Relaxed structures: I4/mmm WSi2(001) on Fm-3m CoSi2(111)

6 cells of WSi2(001) on 5 of CoSi2(111), with [010] along [1-21]; the film is strained by +1.5% and −2.4% in the plane and +0.3% along its normal. The learned potential PET-MAD placed the film on the substrate, for up to three pairs of terminations. DFT then relaxed up to 6 Å on each side of the interface, with the rest of the substrate held and the rest of the film rigid, and the same atoms of each slab alone.

The interface (20 Co, 76 Si and 18 W atoms), relaxed in r2SCAN+rVV10:
114
Lattice="0 6.5009 0 -9.3832 -3.2504 0 0 0 35.84" pbc="T T F"
Si -5.635 -1.083 6.721
Si -7.512 2.168 6.721
Si -3.759 2.168 6.721
Si -0.005 2.168 6.721
Si -1.882 5.418 6.721
Co -7.511 -0.002 7.339
Co -3.757 -0.002 7.339
Co -0.004 -0.002 7.339
Co -5.634 3.248 7.339
Co -1.881 3.249 7.339
Si -7.51 -2.167 8.115
Si -5.634 1.083 8.115
Si -1.881 1.083 8.115
Si -3.757 4.333 8.115
Si -0.004 4.333 8.115
Si -7.509 0.002 9.639
Si -3.756 0.002 9.639
Si -0.003 0.001 9.639
Si -5.633 3.252 9.639
Si -1.879 3.252 9.639
Co -7.513 -2.167 10.412
Co -5.636 1.084 10.412
Co -1.883 1.084 10.412
Co -3.76 4.334 10.412
Co -0.007 4.334 10.412
Si -5.633 -1.083 11.179
Si -7.51 2.168 11.179
Si -3.757 2.168 11.179
Si -0.004 2.168 11.179
Si -1.88 5.418 11.179
Si -7.508 -2.187 12.7
Si -9.38 1.055 12.725
Si -5.641 1.082 12.713
Si -1.864 1.063 12.7
Si -3.732 4.333 12.713
Co -5.636 -1.101 13.44
Co -3.737 2.151 13.439
Co -9.378 -1.133 13.488
Co -7.521 2.171 13.52
Co -1.851 5.421 13.523
Si -7.513 -0.017 14.214
Si -3.769 -0.009 14.215
Si -5.601 3.241 14.212
Si -1.859 3.232 14.212
Si -9.376 3.237 14.321
Si -5.66 -1.108 15.674
Si -3.709 2.142 15.674
Si -9.373 -1.168 15.758
Si -7.49 2.175 15.784
Si -1.878 5.426 15.786
Co -7.568 -0.042 16.514
Co -3.909 -0.014 16.53
Co -5.461 3.236 16.526
Co -1.8 3.208 16.511
Co -9.374 -3.246 16.931
Si -7.235 -2.108 17.292
Si -9.376 1.038 17.314
Si -5.813 1.136 17.303
Si -2.128 1.14 17.284
Si -3.556 4.387 17.305
Si -4.555 -0.271 18.795
Si -7.75 -0.204 18.798
Si -4.815 2.979 18.794
Si -1.62 3.045 18.796
Si -1.384 -0.326 18.932
Si -7.983 2.92 18.931
W -6.276 -1.885 20.116
W -6.26 1.363 20.091
W -3.091 1.364 20.116
W -3.111 4.61 20.092
W -9.374 -1.887 20.228
W -9.378 1.276 20.204
Si -7.799 -0.284 21.443
Si -4.695 -0.271 21.394
Si -1.566 -0.276 21.449
Si -7.805 2.976 21.45
Si -4.673 2.98 21.394
Si -1.569 2.964 21.444
Si -9.376 -1.9 22.749
Si -6.242 -1.901 22.73
Si -3.127 1.35 22.73
Si -6.244 1.352 22.738
Si -3.124 4.602 22.738
Si -9.376 1.345 22.758
W -7.812 -0.276 24.05
W -4.684 -0.276 24.05
W -1.556 -0.276 24.05
W -7.812 2.974 24.05
W -4.684 2.974 24.05
W -1.556 2.974 24.05
Si -9.374 -1.903 25.343
Si -6.246 -1.903 25.343
Si -9.374 1.348 25.343
Si -6.246 1.348 25.343
Si -3.119 1.348 25.343
Si -3.119 4.598 25.343
Si -7.808 -0.279 26.652
Si -4.68 -0.279 26.652
Si -1.552 -0.279 26.652
Si -7.808 2.971 26.652
Si -4.68 2.971 26.652
Si -1.552 2.971 26.652
W -9.373 -1.904 27.899
W -6.245 -1.904 27.899
W -9.373 1.347 27.899
W -6.245 1.346 27.899
W -3.117 1.347 27.899
W -3.117 4.597 27.899
Si -7.805 -0.28 29.191
Si -4.677 -0.28 29.191
Si -1.55 -0.28 29.191
Si -7.805 2.971 29.191
Si -4.677 2.97 29.191
Si -1.55 2.97 29.191

The strained slab of I4/mmm WSi2(001) alone (36 Si and 18 W atoms), relaxed in r2SCAN+rVV10:
54
Lattice="0 6.5009 0 -9.3832 -3.2504 0 0 0 24" pbc="T T F"
Si -7.82 -0.286 6.855
Si -4.693 -0.286 6.855
Si -1.565 -0.286 6.855
Si -7.82 2.964 6.855
Si -4.692 2.964 6.855
Si -1.565 2.964 6.854
W -6.256 -1.911 8.12
W -6.256 1.339 8.12
W -3.129 1.339 8.12
W -0.001 1.339 8.12
W -3.129 4.59 8.12
W -0.001 4.59 8.12
Si -7.82 -0.286 9.387
Si -4.693 -0.286 9.387
Si -1.565 -0.286 9.387
Si -7.82 2.964 9.387
Si -4.693 2.964 9.387
Si -1.565 2.964 9.387
Si -6.258 -1.911 10.689
Si -6.258 1.339 10.689
Si -3.13 1.339 10.689
Si -0.002 1.339 10.689
Si -3.13 4.59 10.689
Si -0.002 4.59 10.689
W -7.822 -0.286 11.999
W -4.694 -0.286 11.999
W -1.566 -0.286 11.999
W -7.822 2.965 11.999
W -4.694 2.965 11.999
W -1.566 2.965 11.999
Si -6.256 -1.912 13.292
Si -6.256 1.339 13.292
Si -3.129 1.339 13.292
Si -0.001 1.339 13.292
Si -3.129 4.589 13.292
Si -0.001 4.589 13.292
Si -7.818 -0.288 14.601
Si -4.69 -0.288 14.601
Si -1.562 -0.288 14.601
Si -7.818 2.962 14.601
Si -4.69 2.962 14.601
Si -1.562 2.962 14.601
W -6.255 -1.913 15.848
W -6.255 1.337 15.848
W -3.127 1.337 15.848
W 0.001 1.337 15.848
W -3.127 4.588 15.848
W 0.001 4.588 15.848
Si -7.815 -0.289 17.14
Si -4.687 -0.289 17.14
Si -1.56 -0.289 17.14
Si -7.815 2.961 17.14
Si -4.687 2.961 17.14
Si -1.56 2.961 17.14
